Relaxed structures: I4/mmm Na2HgO2(001) on Ia-3 In2O3(100)

10 cells of Na2HgO2(001) on 1 of In2O3(100), with [130] along [001]; the film is strained by −4.2% and −4.2% in the plane and +0.9% along its normal. The learned potential PET-MAD placed the film on the substrate, for up to three pairs of terminations. DFT then relaxed up to 6 Å on each side of the interface, with the rest of the substrate held and the rest of the film rigid, and the same atoms of each slab alone.

The interface (30 Hg, 64 In, 60 Na and 156 O atoms), relaxed in r2SCAN+rVV10:
310
Lattice="10.1503 0 0 0 10.1503 0 0 0 56" pbc="T T F"
O 9.063 6.175 7.529
In 9.81 7.582 8.738
In 8.007 5.124 8.947
In 4.911 7.549 9.056
O 1.586 8.314 9.181
In 2.464 0.05 9.27
O 6.762 7.004 9.29
O 3.758 1.6 9.635
O 9.254 3.575 9.745
O 6.848 0.972 9.829
O 3.711 6.112 9.835
O 8.887 9.05 9.826
O 6.502 4.15 10.018
O 4.014 9.008 10.136
O 1.096 1.173 10.279
O 9.12 6.37 10.409
In 7.719 2.528 10.855
In 5.231 0.528 10.97
In 2.558 7.486 11.083
In 7.685 7.775 11.133
In 2.567 2.405 11.201
In 5.186 5.231 11.169
In 10.044 4.728 11.281
In 10.078 9.917 11.254
O 9.011 1.278 12.143
O 3.969 3.799 12.072
O 1.167 6.225 12.091
O 6.163 8.992 12.051
O 1.588 8.976 12.336
O 1.238 3.496 12.444
O 6.661 6.248 12.389
O 3.58 1.018 12.451
O 6.303 1.668 12.512
O 8.538 3.937 12.514
O 3.912 6.586 12.537
O 8.939 8.676 12.668
In 7.537 0.091 13.314
In 2.576 5.068 13.323
In 5.429 7.638 13.62
In 4.767 2.494 13.671
In 9.784 2.545 13.669
In 0.34 7.61 13.652
In 7.593 5.089 13.987
In 2.547 10.12 13.977
O 1.201 1.568 14.75
O 6.276 3.507 14.75
O 8.949 6.643 14.75
O 3.874 8.582 14.75
O 8.582 1.111 14.84
O 3.507 3.964 14.84
O 1.568 6.186 14.84
O 6.643 9.04 14.84
O 3.964 1.201 15.207
O 9.04 3.874 15.207
O 6.186 6.276 15.207
O 1.111 8.949 15.207
In 0 0.34 16.177
In 2.538 2.538 16.177
In 7.613 2.538 16.177
In 5.075 4.735 16.177
In 0 5.415 16.177
In 2.538 7.613 16.177
In 7.613 7.613 16.177
In 5.075 9.81 16.177
O 6.186 1.201 17.146
O 1.111 3.874 17.146
O 3.964 6.276 17.146
O 9.04 8.949 17.146
O 1.568 1.111 17.513
O 6.643 3.964 17.513
O 8.582 6.186 17.513
O 3.507 9.04 17.513
O 8.949 1.568 17.604
O 3.874 3.507 17.604
O 1.201 6.643 17.604
O 6.276 8.582 17.604
In 7.613 0 18.374
In 2.538 5.075 18.374
In 0.34 2.538 18.714
In 5.415 2.538 18.714
In 4.735 7.613 18.714
In 9.81 7.613 18.714
In 2.538 0 19.055
In 7.613 5.075 19.055
O 3.874 1.568 19.825
O 8.949 3.507 19.825
O 6.276 6.643 19.825
O 1.201 8.582 19.825
O 6.643 1.111 19.915
O 1.568 3.964 19.915
O 3.507 6.186 19.915
O 8.582 9.04 19.915
O 1.111 1.201 20.282
O 6.186 3.874 20.282
O 9.04 6.276 20.282
O 3.964 8.949 20.282
In 5.075 0.34 21.252
In 2.538 2.538 21.252
In 7.613 2.538 21.252
In 0 4.735 21.252
In 5.075 5.415 21.252
In 2.538 7.613 21.252
In 7.613 7.613 21.252
In 0 9.81 21.252
O 9.04 1.201 22.221
O 3.964 3.874 22.221
O 1.111 6.276 22.221
O 6.186 8.949 22.221
O 3.507 1.111 22.588
O 8.582 3.964 22.588
O 6.643 6.186 22.588
O 1.568 9.04 22.588
O 6.276 1.568 22.679
O 1.201 3.507 22.679
O 3.874 6.643 22.679
O 8.949 8.582 22.679
In 7.598 0.025 23.45
In 2.559 5.061 23.452
In 4.733 2.516 23.79
In 9.821 2.542 23.783
In 0.361 7.609 23.771
In 5.381 7.656 23.781
In 7.585 5.1 24.118
In 2.587 10.07 24.117
O 1.208 1.47 24.773
O 6.246 3.557 24.856
O 1.609 6.221 24.922
O 8.558 1.161 25.033
O 3.545 3.924 25.006
O 8.927 6.68 25.025
O 3.828 8.487 24.951
O 6.565 9.137 24.986
O 4.016 1.112 25.341
O 8.995 3.935 25.325
O 6.191 6.355 25.345
O 1.101 8.888 25.313
In 0.013 0.255 26.205
In 0.112 5.407 26.173
In 7.591 7.782 26.244
In 2.584 2.366 26.259
In 7.55 2.64 26.27
In 4.985 4.911 26.292
In 2.444 7.638 26.529
In 4.889 9.624 26.515
O 1.166 3.755 26.857
O 9.005 9.038 27.296
O 6.03 1.165 27.371
O 3.707 6.088 27.422
O 6.582 4.164 27.541
O 1.411 1.036 27.557
O 0.937 6.6 27.689
O 6.324 8.461 27.777
O 3.357 9.049 27.774
O 8.605 1.802 27.926
O 3.607 3.286 27.991
In 7.528 10.122 28.279
In 2.211 4.955 28.389
In 0.324 2.484 28.503
In 5.468 2.765 28.561
O 0.404 4.297 29.35
Na 2.378 0.116 29.531
Na 3.561 7.506 29.64
Na 7.761 5.151 29.85
Na 9.773 9.093 29.833
Na 0.476 6.466 30.041
Na 6.481 7.824 30.08
Na 8.334 2.055 30.266
O 0.311 1.232 30.362
O 6.205 2.685 30.436
O 7.491 10.077 30.357
Na 5.192 0.67 30.525
O 2.595 5.458 30.547
Na 4.378 4.165 30.609
O 8.635 7.224 30.648
O 1.538 8.427 30.704
O 5.795 5.794 30.845
O 3.332 2.042 30.893
Na 1.467 3.351 30.964
O 4.675 8.819 31.01
O 8.62 3.836 31.4
Hg 0.5 1.101 32.376
Hg 7.678 10.121 32.385
Hg 6.558 3.079 32.459
Hg 2.659 5.459 32.57
Hg 8.737 7.189 32.618
Hg 1.652 8.356 32.66
Hg 5.795 6.069 32.787
Hg 3.58 2.051 32.859
Hg 4.703 9.056 32.936
Hg 9.509 4.141 33.087
O 7.797 0.09 34.361
O 0.696 1.133 34.364
O 6.822 3.188 34.462
O 2.743 5.222 34.53
O 8.823 7.198 34.619
O 1.735 8.257 34.661
O 3.753 2.143 34.824
O 5.766 6.234 34.775
O 4.768 9.28 34.89
Na 5.799 1.148 35.045
Na 8.814 2.091 35.026
O 9.934 4.208 34.984
Na 9.83 9.241 34.951
Na 2.702 0.114 35.116
Na 1.736 3.17 35.077
Na 4.766 4.182 35.058
Na 0.717 6.255 35.09
Na 3.736 7.226 35.143
Na 6.809 8.233 35.09
Na 7.779 5.222 35.165
Na 7.802 0.12 37.075
Na 0.697 1.135 37.075
Na 3.742 2.15 37.075
Na 6.787 3.165 37.075
Na 9.832 4.18 37.075
Na 2.727 5.195 37.075
Na 5.772 6.21 37.075
Na 8.817 7.225 37.075
Na 1.712 8.241 37.075
Na 4.757 9.255 37.075
O 2.727 0.12 37.467
O 5.772 1.135 37.467
O 8.817 2.15 37.467
O 1.712 3.165 37.467
O 4.757 4.18 37.467
O 7.802 5.196 37.467
O 0.697 6.211 37.467
O 3.742 7.226 37.467
O 6.787 8.241 37.467
O 9.832 9.256 37.467
Hg 2.725 0.121 39.466
Hg 5.77 1.136 39.466
Hg 8.815 2.151 39.466
Hg 1.71 3.166 39.466
Hg 4.755 4.181 39.466
Hg 7.8 5.196 39.466
Hg 0.695 6.211 39.466
Hg 3.74 7.226 39.466
Hg 6.785 8.241 39.466
Hg 9.83 9.256 39.466
O 2.726 0.12 41.464
O 5.772 1.135 41.464
O 8.817 2.15 41.464
O 1.711 3.165 41.464
O 4.757 4.18 41.464
O 7.802 5.195 41.464
O 0.696 6.21 41.464
O 3.742 7.225 41.464
O 6.787 8.24 41.464
O 9.832 9.255 41.464
Na 7.802 0.12 41.856
Na 0.696 1.135 41.856
Na 3.742 2.15 41.856
Na 6.787 3.165 41.856
Na 9.832 4.18 41.856
Na 2.727 5.195 41.856
Na 5.772 6.21 41.856
Na 8.817 7.225 41.856
Na 1.711 8.24 41.856
Na 4.757 9.255 41.856
Na 2.727 0.12 43.794
Na 5.772 1.135 43.794
Na 8.817 2.15 43.794
Na 1.712 3.165 43.794
Na 4.757 4.18 43.794
Na 7.802 5.195 43.794
Na 0.697 6.21 43.794
Na 3.742 7.225 43.794
Na 6.787 8.241 43.794
Na 9.832 9.255 43.794
O 7.8 0.12 44.177
O 0.695 1.135 44.177
O 3.74 2.15 44.177
O 6.785 3.165 44.177
O 9.83 4.18 44.177
O 2.725 5.195 44.177
O 5.77 6.21 44.177
O 8.815 7.226 44.177
O 1.71 8.241 44.177
O 4.755 9.255 44.177
Hg 7.803 0.122 46.163
Hg 0.698 1.137 46.163
Hg 3.743 2.152 46.163
Hg 6.788 3.167 46.163
Hg 9.833 4.182 46.163
Hg 2.728 5.197 46.163
Hg 5.773 6.212 46.163
Hg 8.818 7.227 46.163
Hg 1.713 8.242 46.163
Hg 4.758 9.257 46.163
O 7.806 0.119 48.158
O 0.701 1.134 48.158
O 3.746 2.149 48.158
O 6.791 3.164 48.158
O 9.836 4.179 48.158
O 2.731 5.194 48.158
O 5.776 6.21 48.158
O 8.821 7.224 48.158
O 1.716 8.239 48.158
O 4.761 9.255 48.158
Na 2.73 0.12 48.51
Na 5.775 1.135 48.51
Na 8.82 2.15 48.51
Na 1.715 3.165 48.51
Na 4.76 4.18 48.51
Na 7.805 5.195 48.51
Na 0.7 6.21 48.51
Na 3.745 7.225 48.51
Na 6.79 8.24 48.51
Na 9.835 9.255 48.51

The strained slab of I4/mmm Na2HgO2(001) alone (30 Hg, 60 Na and 60 O atoms), relaxed in r2SCAN+rVV10:
150
Lattice="10.1503 0 0 0 10.1503 0 0 0 32" pbc="T T F"
Na 2.735 0.111 6.927
Na 5.78 1.126 6.928
Na 8.826 2.141 6.928
Na 1.72 3.156 6.928
Na 4.765 4.171 6.928
Na 7.811 5.186 6.929
Na 0.705 6.201 6.928
Na 3.75 7.216 6.927
Na 6.796 8.231 6.928
Na 9.84 9.246 6.928
O 7.811 0.111 7.298
O 0.706 1.126 7.3
O 3.75 2.141 7.298
O 6.796 3.156 7.301
O 9.841 4.171 7.299
O 2.736 5.186 7.3
O 5.781 6.201 7.298
O 8.826 7.216 7.302
O 1.721 8.231 7.297
O 4.766 9.246 7.3
Hg 7.808 0.111 9.283
Hg 0.703 1.126 9.285
Hg 3.748 2.141 9.283
Hg 6.793 3.156 9.286
Hg 9.838 4.171 9.284
Hg 2.733 5.186 9.285
Hg 5.778 6.201 9.283
Hg 8.823 7.216 9.287
Hg 1.718 8.231 9.282
Hg 4.763 9.246 9.285
O 7.806 0.11 11.263
O 0.7 1.125 11.265
O 3.745 2.14 11.263
O 6.79 3.155 11.265
O 9.835 4.17 11.264
O 2.73 5.185 11.265
O 5.775 6.2 11.263
O 8.82 7.215 11.267
O 1.715 8.23 11.262
O 4.76 9.245 11.265
Na 2.731 0.11 11.67
Na 5.775 1.125 11.67
Na 8.821 2.14 11.671
Na 1.716 3.155 11.67
Na 4.761 4.17 11.67
Na 7.806 5.185 11.671
Na 0.701 6.2 11.671
Na 3.745 7.215 11.67
Na 6.79 8.23 11.671
Na 9.836 9.245 11.67
Na 7.805 0.111 13.615
Na 0.699 1.126 13.615
Na 3.744 2.141 13.615
Na 6.79 3.156 13.615
Na 9.835 4.171 13.615
Na 2.729 5.186 13.615
Na 5.775 6.201 13.615
Na 8.82 7.216 13.615
Na 1.714 8.231 13.615
Na 4.759 9.246 13.615
O 2.729 0.111 14.007
O 5.774 1.126 14.007
O 8.82 2.141 14.007
O 1.714 3.156 14.007
O 4.759 4.171 14.007
O 7.804 5.186 14.007
O 0.699 6.201 14.007
O 3.744 7.216 14.007
O 6.789 8.231 14.007
O 9.835 9.246 14.007
Hg 2.728 0.111 16.006
Hg 5.773 1.126 16.006
Hg 8.818 2.141 16.006
Hg 1.713 3.156 16.006
Hg 4.758 4.171 16.006
Hg 7.803 5.186 16.006
Hg 0.698 6.201 16.006
Hg 3.743 7.216 16.006
Hg 6.788 8.231 16.006
Hg 9.833 9.246 16.006
O 2.729 0.11 18.004
O 5.774 1.125 18.004
O 8.819 2.14 18.004
O 1.714 3.155 18.004
O 4.759 4.17 18.004
O 7.804 5.185 18.004
O 0.699 6.2 18.004
O 3.744 7.215 18.004
O 6.789 8.23 18.004
O 9.834 9.245 18.004
Na 7.804 0.111 18.396
Na 0.699 1.125 18.396
Na 3.744 2.14 18.396
Na 6.789 3.156 18.396
Na 9.834 4.171 18.396
Na 2.729 5.186 18.396
Na 5.774 6.201 18.396
Na 8.819 7.216 18.396
Na 1.714 8.231 18.396
Na 4.759 9.246 18.396
Na 2.729 0.111 20.334
Na 5.775 1.126 20.334
Na 8.82 2.141 20.334
Na 1.714 3.156 20.334
Na 4.759 4.171 20.334
Na 7.805 5.186 20.334
Na 0.699 6.201 20.334
Na 3.744 7.216 20.334
Na 6.79 8.231 20.334
Na 9.835 9.246 20.334
O 7.803 0.111 20.717
O 0.698 1.126 20.717
O 3.743 2.141 20.717
O 6.788 3.156 20.717
O 9.833 4.171 20.717
O 2.728 5.186 20.717
O 5.773 6.201 20.717
O 8.818 7.216 20.717
O 1.713 8.231 20.717
O 4.758 9.246 20.717
Hg 7.806 0.113 22.703
Hg 0.701 1.127 22.703
Hg 3.746 2.143 22.703
Hg 6.791 3.158 22.703
Hg 9.836 4.173 22.703
Hg 2.731 5.188 22.703
Hg 5.776 6.203 22.703
Hg 8.821 7.218 22.703
Hg 1.716 8.233 22.703
Hg 4.761 9.248 22.703
O 7.809 0.11 24.698
O 0.704 1.125 24.698
O 3.749 2.14 24.698
O 6.794 3.155 24.698
O 9.839 4.17 24.698
O 2.734 5.185 24.698
O 5.779 6.2 24.698
O 8.824 7.215 24.698
O 1.719 8.23 24.698
O 4.764 9.245 24.698
Na 2.733 0.11 25.05
Na 5.778 1.125 25.05
Na 8.823 2.14 25.05
Na 1.718 3.155 25.05
Na 4.763 4.17 25.05
Na 7.808 5.185 25.05
Na 0.703 6.2 25.05
Na 3.748 7.215 25.05
Na 6.793 8.23 25.05
Na 9.838 9.245 25.05

The interface (30 Hg, 64 In, 60 Na and 156 O atoms), relaxed in r2SCAN+rVV10:
310
Lattice="10.1503 0 0 0 10.1503 0 0 0 56" pbc="T T F"
O 6.409 3.886 7.02
O 8.836 6.259 7.019
In 5.575 2.577 8.228
In 9.663 7.572 8.229
In 7.619 5.078 8.251
In 2.544 0 8.78
O 3.721 1.761 8.922
O 1.368 8.387 8.919
O 6.556 1.081 9.286
O 8.963 3.626 9.262
O 6.267 6.527 9.259
O 8.681 9.07 9.283
O 1.162 1.143 9.767
O 3.92 9.009 9.772
O 6.185 3.774 9.87
O 9.039 6.376 9.867
In 7.704 2.471 10.531
In 7.526 7.684 10.53
In 5.189 0.315 10.634
In 10.041 9.839 10.633
In 2.545 2.448 10.683
In 9.93 4.764 10.715
In 5.3 5.39 10.711
In 2.536 7.704 10.684
O 3.901 3.886 11.547
O 1.177 6.267 11.549
O 9.044 1.218 11.633
O 6.186 8.935 11.633
O 3.561 1.08 11.939
O 1.169 3.529 11.886
O 3.909 6.622 11.887
O 1.516 9.072 11.939
O 6.309 1.545 12.09
O 8.54 3.906 12.066
O 6.691 6.246 12.065
O 8.921 8.608 12.09
In 7.613 0.001 12.849
In 2.538 5.075 12.795
In 4.769 2.532 13.153
In 9.796 2.534 13.17
In 0.306 7.62 13.154
In 5.43 7.617 13.169
In 2.538 0 13.513
In 7.613 5.076 13.543
O 1.201 1.568 14.271
O 6.276 3.507 14.271
O 8.949 6.643 14.271
O 3.874 8.582 14.271
O 8.582 1.111 14.361
O 3.507 3.964 14.361
O 1.568 6.186 14.361
O 6.643 9.04 14.361
O 3.964 1.201 14.728
O 9.04 3.874 14.728
O 6.186 6.276 14.728
O 1.111 8.949 14.728
In 0 0.34 15.698
In 2.538 2.538 15.698
In 7.613 2.538 15.698
In 5.075 4.735 15.698
In 0 5.415 15.698
In 2.538 7.613 15.698
In 7.613 7.613 15.698
In 5.075 9.81 15.698
O 6.186 1.201 16.667
O 1.111 3.874 16.667
O 3.964 6.276 16.667
O 9.04 8.949 16.667
O 1.568 1.111 17.035
O 6.643 3.964 17.035
O 8.582 6.186 17.035
O 3.507 9.04 17.035
O 8.949 1.568 17.125
O 3.874 3.507 17.125
O 1.201 6.643 17.125
O 6.276 8.582 17.125
In 7.613 0 17.895
In 2.538 5.075 17.895
In 0.34 2.538 18.235
In 5.415 2.538 18.235
In 4.735 7.613 18.235
In 9.81 7.613 18.235
In 2.538 0 18.576
In 7.613 5.075 18.576
O 3.874 1.568 19.346
O 8.949 3.507 19.346
O 6.276 6.643 19.346
O 1.201 8.582 19.346
O 6.643 1.111 19.436
O 1.568 3.964 19.436
O 3.507 6.186 19.436
O 8.582 9.04 19.436
O 1.111 1.201 19.803
O 6.186 3.874 19.803
O 9.04 6.276 19.803
O 3.964 8.949 19.803
In 5.075 0.34 20.773
In 2.538 2.538 20.773
In 7.613 2.538 20.773
In 0 4.735 20.773
In 5.075 5.415 20.773
In 2.538 7.613 20.773
In 7.613 7.613 20.773
In 0 9.81 20.773
O 9.04 1.201 21.742
O 3.964 3.874 21.742
O 1.111 6.276 21.742
O 6.186 8.949 21.742
O 3.507 1.111 22.11
O 8.582 3.964 22.11
O 6.643 6.186 22.11
O 1.568 9.04 22.11
O 6.276 1.568 22.2
O 1.201 3.507 22.2
O 3.874 6.643 22.2
O 8.949 8.582 22.2
In 2.538 5.075 22.932
In 7.613 0 22.961
In 4.733 2.526 23.285
In 9.838 2.54 23.334
In 0.344 7.625 23.285
In 5.389 7.61 23.334
In 2.539 10.149 23.62
In 7.614 5.074 23.692
O 1.232 1.537 24.384
O 3.486 3.894 24.387
O 1.593 6.256 24.388
O 3.846 8.612 24.386
O 8.627 1.093 24.519
O 6.6 9.055 24.52
O 6.269 3.474 24.579
O 8.96 6.673 24.578
O 4.014 1.186 24.825
O 1.066 8.962 24.826
O 8.96 3.891 24.948
O 6.268 6.257 24.946
In 4.905 4.731 25.714
In 0.174 5.419 25.715
In 7.58 2.368 25.842
In 7.647 7.778 25.841
In 0.067 0.322 25.859
In 2.667 2.427 25.889
In 2.413 7.722 25.893
In 5.011 9.827 25.861
O 1.21 3.825 26.456
O 3.871 6.326 26.459
O 6.301 1.003 26.82
O 8.934 9.138 26.813
O 1.471 1.119 27.186
O 3.966 3.553 27.167
O 1.117 6.592 27.171
O 3.612 9.028 27.192
O 8.735 1.904 27.586
O 6.503 8.235 27.593
In 2.544 5.072 27.921
In 0.433 2.675 28.081
In 4.65 7.474 28.09
In 7.62 10.144 28.099
O 1.186 4.128 29.191
O 3.913 6.003 29.188
O 7.639 10.133 30.128
Na 5.395 1.126 30.436
Na 9.883 8.984 30.425
Na 6.649 7.922 30.55
Na 8.627 2.188 30.564
Na 2.561 10.13 30.62
Na 4.511 4.176 30.682
Na 0.609 5.938 30.693
Na 7.637 5.057 30.902
O 0.352 0.96 31.093
Na 1.516 3.09 31.08
Na 3.606 7.016 31.087
O 4.767 9.145 31.074
O 3.491 1.985 31.238
O 6.579 2.907 31.19
O 8.693 7.211 31.191
O 1.632 8.125 31.241
O 9.558 4.058 31.415
O 5.713 6.055 31.41
O 2.56 5.053 31.556
Hg 7.649 10.124 32.248
Hg 0.445 0.964 33.095
Hg 4.702 9.134 33.079
Hg 3.562 1.983 33.21
Hg 6.607 2.949 33.176
Hg 8.692 7.154 33.177
Hg 1.584 8.117 33.214
Hg 9.614 4.058 33.37
Hg 5.685 6.042 33.366
Hg 2.575 5.048 33.487
O 7.661 10.12 34.242
O 0.527 0.975 35.092
O 4.641 9.115 35.077
O 3.601 1.999 35.198
O 6.66 2.988 35.171
O 8.662 7.103 35.172
O 1.569 8.092 35.202
O 9.693 4.034 35.339
O 5.628 6.057 35.337
Na 5.636 0.976 35.44
O 2.587 5.045 35.44
Na 8.668 1.982 35.477
Na 6.65 8.111 35.471
Na 9.684 9.113 35.451
Na 1.562 2.987 35.644
Na 7.659 5.046 35.647
Na 3.608 7.103 35.642
Na 2.585 10.121 35.559
Na 4.63 4.008 35.657
Na 0.54 6.083 35.659
Na 0.555 0.985 37.571
Na 3.6 2 37.571
Na 6.645 3.015 37.571
Na 9.691 4.03 37.571
Na 2.585 5.045 37.571
Na 5.63 6.061 37.571
Na 8.675 7.076 37.571
Na 1.57 8.091 37.571
Na 4.615 9.106 37.571
Na 7.66 10.121 37.571
O 5.63 0.985 37.964
O 8.675 2.001 37.964
O 1.57 3.016 37.964
O 4.615 4.031 37.964
O 7.66 5.046 37.964
O 0.555 6.061 37.964
O 3.6 7.076 37.964
O 6.645 8.091 37.964
O 9.69 9.106 37.964
O 2.585 10.121 37.964
Hg 5.629 0.986 39.962
Hg 8.674 2.001 39.962
Hg 1.569 3.016 39.962
Hg 4.614 4.031 39.962
Hg 7.659 5.046 39.962
Hg 0.554 6.061 39.962
Hg 3.599 7.076 39.962
Hg 6.644 8.091 39.962
Hg 9.689 9.106 39.962
Hg 2.584 10.121 39.962
O 5.63 0.985 41.96
O 8.675 2 41.96
O 1.57 3.015 41.96
O 4.615 4.03 41.96
O 7.66 5.045 41.96
O 0.555 6.06 41.96
O 3.6 7.075 41.96
O 6.645 8.09 41.96
O 9.69 9.105 41.96
O 2.585 10.12 41.96
Na 0.555 0.985 42.352
Na 3.6 2 42.352
Na 6.645 3.015 42.352
Na 9.69 4.03 42.352
Na 2.585 5.045 42.352
Na 5.63 6.06 42.352
Na 8.675 7.075 42.352
Na 1.57 8.09 42.352
Na 4.615 9.105 42.352
Na 7.66 10.12 42.352
Na 5.63 0.985 44.29
Na 8.675 2 44.29
Na 1.57 3.015 44.29
Na 4.615 4.03 44.29
Na 7.66 5.045 44.29
Na 0.555 6.061 44.29
Na 3.6 7.076 44.29
Na 6.645 8.091 44.29
Na 9.691 9.106 44.29
Na 2.585 10.121 44.29
O 0.553 0.985 44.673
O 3.599 2 44.673
O 6.644 3.015 44.673
O 9.689 4.03 44.673
O 2.584 5.046 44.673
O 5.629 6.061 44.673
O 8.674 7.076 44.673
O 1.569 8.091 44.673
O 4.614 9.106 44.673
O 7.659 10.121 44.673
Hg 0.557 0.987 46.659
Hg 3.602 2.002 46.659
Hg 6.647 3.017 46.659
Hg 9.692 4.032 46.659
Hg 2.587 5.047 46.659
Hg 5.632 6.062 46.659
Hg 8.677 7.077 46.659
Hg 1.572 8.092 46.659
Hg 4.617 9.107 46.659
Hg 7.662 10.122 46.659
O 0.56 0.984 48.654
O 3.605 1.999 48.654
O 6.65 3.014 48.654
O 9.695 4.029 48.654
O 2.59 5.045 48.654
O 5.635 6.059 48.654
O 8.68 7.075 48.654
O 1.575 8.09 48.654
O 4.62 9.105 48.654
O 7.665 10.12 48.654
Na 5.634 0.985 49.006
Na 8.679 2 49.006
Na 1.574 3.015 49.006
Na 4.619 4.03 49.006
Na 7.664 5.045 49.006
Na 0.559 6.06 49.006
Na 3.604 7.075 49.006
Na 6.649 8.09 49.006
Na 9.694 9.105 49.006
Na 2.589 10.12 49.006
